Relaxed crystal structures

Sc3Te4 (R3m), relaxed in r2SCAN+rVV10:
{"group": "R3m", "cell": {"a": 4.122, "c": 40.998}, "sites": [["Sc", "3a", 0, 0, 0], ["Sc", "3a", 0, 0, 0.0886], ["Sc", "3a", 0, 0, 0.5099], ["Te", "3a", 0, 0, 0.2143], ["Te", "3a", 0, 0, 0.3799], ["Te", "3a", 0, 0, 0.63], ["Te", "3a", 0, 0, 0.7976]]}

ZnIn2Te4 (R3m), relaxed in r2SCAN+rVV10:
{"group": "R3m", "cell": {"a": 4.339, "c": 41.518}, "sites": [["Te", "3a", 0, 0, 0], ["Zn", "3a", 0, 0, 0.3516], ["Te", "3a", 0, 0, 0.418], ["In", "3a", 0, 0, 0.7877], ["Te", "3a", 0, 0, 0.1621], ["In", "3a", 0, 0, 0.2289], ["Te", "3a", 0, 0, 0.5936]]}

Bi3SbTe3 (R3m), relaxed in r2SCAN+rVV10:
{"group": "R3m", "cell": {"a": 4.418, "c": 42.267}, "sites": [["Te", "3a", 0, 0, 0], ["Bi", "3a", 0, 0, 0.7135], ["Te", "3a", 0, 0, 0.4211], ["Bi", "3a", 0, 0, 0.1488], ["Sb", "3a", 0, 0, 0.8526], ["Te", "3a", 0, 0, 0.5779], ["Bi", "3a", 0, 0, 0.2848]]}
